Relaxed structures: Cmcm BaPdS2(010) on P-3m1 MgI2(0001)

4 cells of BaPdS2(010) on 10 of MgI2(0001), with [001] along [5-4-10]; the film is strained by +2.4% and −3.9% in the plane and +0.8% along its normal. The learned potential PET-MAD placed the film on the substrate, for up to three pairs of terminations. DFT then relaxed up to 6 Å on each side of the interface, with the rest of the substrate held and the rest of the film rigid, and the same atoms of each slab alone.

The interface (40 Ba, 60 I, 30 Mg, 40 Pd and 80 S atoms), relaxed in r2SCAN+rVV10:
250
Lattice="-2.0777 10.7959 0 -12.466 -7.1972 0 0 0 60.48" pbc="T T F"
I -12.469 -2.403 7.902
I -8.314 -2.403 7.902
I -10.391 1.196 7.902
I -6.236 1.196 7.902
I -2.081 1.196 7.902
I -12.469 4.794 7.902
I -8.313 4.794 7.902
I -4.158 4.794 7.902
I -6.236 8.393 7.902
I -2.081 8.393 7.902
Mg -10.393 -3.604 9.556
Mg -12.471 -0.006 9.556
Mg -8.316 -0.006 9.556
Mg -4.16 -0.006 9.556
Mg -10.393 3.593 9.556
Mg -6.238 3.593 9.556
Mg -2.083 3.593 9.556
Mg -8.316 7.192 9.556
Mg -4.16 7.192 9.556
Mg -2.083 10.79 9.556
I -12.471 -4.803 11.217
I -10.393 -1.204 11.217
I -6.238 -1.204 11.217
I -12.471 2.395 11.217
I -8.316 2.395 11.217
I -4.16 2.395 11.217
I -10.393 5.993 11.217
I -6.238 5.993 11.217
I -2.083 5.993 11.217
I -4.16 9.592 11.217
I -10.388 -5.998 14.737
I -12.466 -2.399 14.737
I -8.311 -2.399 14.737
I -4.155 -2.399 14.737
I -10.388 1.2 14.737
I -6.233 1.199 14.737
I -2.078 1.2 14.737
I -8.311 4.798 14.737
I -4.155 4.798 14.737
I -2.078 8.397 14.737
Mg -10.388 -3.599 16.403
Mg -6.233 -3.599 16.403
Mg -12.466 0 16.403
Mg -8.311 0 16.403
Mg -4.155 0 16.403
Mg 0 0 16.403
Mg -10.388 3.599 16.403
Mg -6.233 3.599 16.403
Mg -2.078 3.599 16.403
Mg -4.155 7.197 16.403
I -12.466 -4.798 18.068
I -8.311 -4.798 18.068
I -10.388 -1.199 18.068
I -6.233 -1.199 18.068
I -2.078 -1.2 18.068
I -12.466 2.399 18.068
I -8.311 2.399 18.068
I -4.155 2.399 18.068
I -6.233 5.998 18.068
I -2.078 5.998 18.068
I -12.464 -2.409 21.526
I -2.085 8.385 21.518
I -10.393 -5.997 21.575
I -8.287 -2.389 21.56
I -4.162 -2.395 21.589
I -10.378 1.229 21.586
I -6.234 1.183 21.628
I -2.12 1.21 21.575
I -8.304 4.793 21.599
I -4.199 4.808 21.591
Mg -10.345 -3.572 23.214
Mg -12.464 -0.034 23.192
Mg -2.107 3.653 23.194
Mg -2.136 10.739 23.177
Mg -6.25 -3.6 23.257
Mg -8.339 -0.007 23.266
Mg -4.137 -0.022 23.303
Mg -6.241 3.564 23.28
Mg -10.38 3.655 23.255
Mg -4.148 7.247 23.254
I -12.493 -4.811 24.803
I -12.479 2.411 24.848
I -10.4 -1.203 24.891
I -6.227 -1.201 24.949
I -6.24 5.998 24.923
I -2.079 6.018 24.882
I -4.137 9.595 24.948
I -8.326 -4.782 24.955
I -8.335 2.389 24.964
I -4.142 2.409 24.96
Ba -13.054 1.183 28.241
Ba -6.275 2.088 28.199
Ba -7.369 7.53 28.191
Ba -11.993 -4.188 28.281
S -3.982 -0.421 28.527
S -11.774 4.086 28.548
S -8.623 4.661 28.542
S -10.761 -1.325 28.642
S -7.619 -0.743 28.576
S -0.824 0.143 28.554
S -4.996 4.943 28.571
S -1.853 5.525 28.629
Pd -2.666 1.198 29.616
Pd -9.932 3.023 29.603
Pd -10.457 5.714 29.62
Pd -3.712 6.596 29.632
Pd -4.225 9.302 29.596
Pd -8.903 -2.382 29.66
Pd -9.436 0.32 29.655
Pd -3.175 3.894 29.665
S -10.214 -4.024 30.738
S -7.042 -3.462 30.697
S -11.277 1.419 30.715
S -8.086 1.954 30.686
S -4.516 2.259 30.705
S -1.33 2.803 30.73
S -5.567 7.685 30.675
S -2.392 8.237 30.7
Ba -12.54 -1.487 31.297
Ba -5.777 -0.595 31.262
Ba -13.567 3.897 31.267
Ba -6.822 4.812 31.252
Ba -8.636 -3.741 33.402
Ba -9.675 1.657 33.402
Ba -2.923 2.557 33.402
Ba -3.961 7.955 33.402
S -10.932 -1.232 33.976
S -7.382 -0.849 33.976
S -4.18 -0.332 33.976
S -0.629 0.051 33.976
S -11.971 4.166 33.976
S -8.421 4.549 33.976
S -5.219 5.066 33.976
S -1.668 5.449 33.976
Pd -11.753 -5.541 35.023
Pd -12.27 -2.841 35.021
Pd -5.518 -1.942 35.021
Pd -12.792 -0.143 35.023
Pd -6.04 0.757 35.023
Pd -13.309 2.557 35.021
Pd -6.557 3.456 35.021
Pd -7.079 6.155 35.023
S -10.41 -3.935 36.065
S -6.864 -3.545 36.067
S -11.449 1.463 36.065
S -7.903 1.853 36.067
S -4.697 2.362 36.065
S -1.15 2.753 36.067
S -5.736 7.76 36.065
S -2.189 8.151 36.067
Ba -9.156 -1.04 36.64
Ba -2.404 -0.141 36.64
Ba -10.195 4.358 36.64
Ba -3.443 5.257 36.64
Ba -12.012 -4.191 38.776
Ba -13.051 1.207 38.776
Ba -6.299 2.107 38.776
Ba -7.338 7.505 38.776
S -7.556 -0.782 39.35
S -0.804 0.118 39.35
S -8.595 4.616 39.35
S -1.843 5.516 39.35
S -10.758 -1.298 39.35
S -4.005 -0.399 39.35
S -11.797 4.1 39.35
S -5.044 4.999 39.35
Pd -8.894 -2.392 40.395
Pd -9.416 0.307 40.396
Pd -2.664 1.207 40.396
Pd -9.933 3.006 40.395
Pd -3.18 3.906 40.395
Pd -10.455 5.705 40.396
Pd -3.702 6.604 40.396
Pd -4.219 9.304 40.395
S -10.24 -3.995 41.441
S -7.034 -3.485 41.439
S -11.279 1.403 41.441
S -8.073 1.913 41.439
S -4.526 2.303 41.441
S -1.32 2.812 41.439
S -5.565 7.701 41.441
S -2.359 8.21 41.439
Ba -12.533 -1.49 42.013
Ba -5.78 -0.591 42.013
Ba -13.572 3.908 42.013
Ba -6.819 4.808 42.013
Ba -8.636 -3.741 44.15
Ba -9.675 1.657 44.15
Ba -2.923 2.557 44.15
Ba -3.961 7.955 44.15
S -10.932 -1.232 44.723
S -7.382 -0.849 44.724
S -4.18 -0.332 44.723
S -0.629 0.051 44.724
S -11.971 4.166 44.723
S -8.421 4.549 44.724
S -5.219 5.066 44.723
S -1.668 5.449 44.724
Pd -11.753 -5.541 45.77
Pd -12.27 -2.841 45.768
Pd -5.518 -1.942 45.768
Pd -12.792 -0.143 45.77
Pd -6.04 0.757 45.77
Pd -13.309 2.557 45.768
Pd -6.557 3.456 45.768
Pd -7.079 6.155 45.77
S -10.41 -3.935 46.813
S -6.864 -3.545 46.815
S -11.449 1.463 46.813
S -7.903 1.853 46.815
S -4.697 2.362 46.813
S -1.15 2.753 46.815
S -5.736 7.76 46.813
S -2.189 8.151 46.815
Ba -9.156 -1.04 47.387
Ba -2.404 -0.141 47.387
Ba -10.195 4.358 47.387
Ba -3.443 5.257 47.387
Ba -12.009 -4.197 49.518
Ba -13.048 1.201 49.518
Ba -6.295 2.1 49.518
Ba -7.334 7.498 49.518
S -10.753 -1.314 50.09
S -7.566 -0.768 50.094
S -4 -0.415 50.09
S -0.814 0.132 50.094
S -11.791 4.083 50.09
S -8.605 4.63 50.094
S -5.039 4.983 50.09
S -1.852 5.529 50.094
Pd -8.899 -2.397 51.176
Pd -9.415 0.31 51.182
Pd -2.663 1.21 51.182
Pd -9.938 3.001 51.176
Pd -3.186 3.901 51.176
Pd -10.454 5.708 51.182
Pd -3.702 6.608 51.182
Pd -4.225 9.299 51.176
S -10.231 -4.024 52.248
S -7.05 -3.457 52.249
S -11.27 1.374 52.248
S -8.089 1.941 52.249
S -4.518 2.274 52.248
S -1.337 2.841 52.249
S -5.556 7.672 52.248
S -2.376 8.239 52.249
Ba -12.531 -1.495 52.57
Ba -5.779 -0.595 52.57
Ba -13.57 3.903 52.57
Ba -6.818 4.803 52.57

The strained slab of Cmcm BaPdS2(010) alone (40 Ba, 40 Pd and 80 S atoms), relaxed in r2SCAN+rVV10:
160
Lattice="-2.0777 10.7959 0 -12.466 -7.1972 0 0 0 38.4" pbc="T T F"
Ba -12.013 -4.19 7.028
Ba -13.048 1.205 7.029
Ba -6.295 2.104 7.029
Ba -7.336 7.503 7.028
S -10.741 -1.328 7.369
S -7.583 -0.75 7.371
S -3.99 -0.426 7.37
S -0.832 0.153 7.372
S -11.781 4.069 7.371
S -8.624 4.649 7.372
S -5.028 4.971 7.37
S -1.87 5.548 7.372
Pd -8.897 -2.386 8.43
Pd -9.425 0.307 8.431
Pd -2.674 1.209 8.432
Pd -9.936 3.012 8.431
Pd -3.185 3.914 8.432
Pd -10.465 5.705 8.432
Pd -3.712 6.607 8.431
Pd -4.222 9.312 8.431
S -10.233 -4.011 9.506
S -7.051 -3.464 9.501
S -11.27 1.385 9.507
S -8.089 1.935 9.5
S -4.52 2.287 9.507
S -1.338 2.836 9.501
S -5.558 7.685 9.506
S -2.376 8.234 9.5
Ba -12.531 -1.494 10.074
Ba -5.781 -0.592 10.073
Ba -13.573 3.907 10.073
Ba -6.821 4.807 10.073
Ba -8.637 -3.737 12.208
Ba -9.676 1.66 12.208
Ba -2.924 2.56 12.208
Ba -3.963 7.958 12.208
S -10.934 -1.228 12.781
S -7.383 -0.845 12.782
S -4.181 -0.329 12.781
S -0.631 0.054 12.782
S -11.973 4.17 12.781
S -8.422 4.553 12.782
S -5.22 5.069 12.781
S -1.669 5.452 12.782
Pd -11.755 -5.538 13.828
Pd -12.272 -2.838 13.826
Pd -5.519 -1.938 13.826
Pd -12.794 -0.14 13.828
Pd -6.041 0.76 13.828
Pd -13.31 2.56 13.826
Pd -6.558 3.46 13.826
Pd -7.08 6.158 13.828
S -10.412 -3.932 14.871
S -6.865 -3.542 14.873
S -11.45 1.466 14.871
S -7.904 1.856 14.873
S -4.698 2.366 14.871
S -1.152 2.756 14.873
S -5.737 7.764 14.871
S -2.19 8.154 14.873
Ba -9.158 -1.037 15.445
Ba -2.405 -0.137 15.445
Ba -10.197 4.361 15.445
Ba -3.444 5.261 15.445
Ba -12.014 -4.187 17.581
Ba -13.052 1.211 17.581
Ba -6.3 2.11 17.581
Ba -7.339 7.508 17.581
S -10.759 -1.295 18.155
S -7.558 -0.779 18.155
S -4.007 -0.395 18.155
S -0.805 0.121 18.155
S -11.798 4.103 18.155
S -8.596 4.619 18.155
S -5.046 5.003 18.155
S -1.844 5.519 18.155
Pd -8.895 -2.388 19.2
Pd -9.417 0.31 19.202
Pd -2.665 1.21 19.202
Pd -9.934 3.01 19.2
Pd -3.182 3.909 19.2
Pd -10.456 5.708 19.202
Pd -3.704 6.608 19.202
Pd -4.221 9.307 19.2
S -10.241 -3.992 20.246
S -7.035 -3.482 20.244
S -11.28 1.406 20.246
S -8.074 1.916 20.244
S -4.528 2.306 20.246
S -1.322 2.816 20.244
S -5.567 7.704 20.246
S -2.361 8.213 20.244
Ba -12.534 -1.487 20.819
Ba -5.782 -0.587 20.819
Ba -13.573 3.911 20.819
Ba -6.82 4.811 20.819
Ba -8.637 -3.737 22.955
Ba -9.676 1.66 22.955
Ba -2.924 2.56 22.955
Ba -3.963 7.958 22.955
S -10.934 -1.228 23.529
S -7.383 -0.845 23.529
S -4.181 -0.329 23.529
S -0.631 0.054 23.529
S -11.973 4.17 23.529
S -8.422 4.553 23.529
S -5.22 5.069 23.529
S -1.669 5.452 23.529
Pd -11.755 -5.538 24.576
Pd -12.272 -2.838 24.574
Pd -5.519 -1.938 24.574
Pd -12.794 -0.14 24.576
Pd -6.041 0.76 24.576
Pd -13.31 2.56 24.574
Pd -6.558 3.46 24.574
Pd -7.08 6.158 24.576
S -10.412 -3.932 25.618
S -6.865 -3.542 25.62
S -11.45 1.466 25.618
S -7.904 1.856 25.62
S -4.698 2.366 25.618
S -1.152 2.756 25.62
S -5.737 7.764 25.618
S -2.19 8.154 25.62
Ba -9.158 -1.037 26.192
Ba -2.405 -0.137 26.192
Ba -10.197 4.361 26.192
Ba -3.444 5.261 26.192
Ba -12.01 -4.194 28.323
Ba -13.049 1.204 28.323
Ba -6.296 2.104 28.323
Ba -7.335 7.502 28.323
S -10.754 -1.311 28.896
S -7.567 -0.765 28.899
S -4.002 -0.412 28.896
S -0.815 0.135 28.899
S -11.793 4.087 28.896
S -8.606 4.633 28.899
S -5.04 4.986 28.896
S -1.854 5.533 28.899
Pd -8.901 -2.394 29.982
Pd -9.417 0.313 29.987
Pd -2.664 1.213 29.987
Pd -9.94 3.004 29.982
Pd -3.187 3.904 29.982
Pd -10.455 5.711 29.987
Pd -3.703 6.611 29.987
Pd -4.226 9.302 29.982
S -10.232 -4.02 31.053
S -7.052 -3.454 31.054
S -11.271 1.378 31.053
S -8.091 1.944 31.054
S -4.519 2.277 31.053
S -1.338 2.844 31.054
S -5.558 7.675 31.053
S -2.377 8.242 31.054
Ba -12.533 -1.491 31.375
Ba -5.78 -0.592 31.375
Ba -13.571 3.907 31.375
Ba -6.819 4.806 31.375
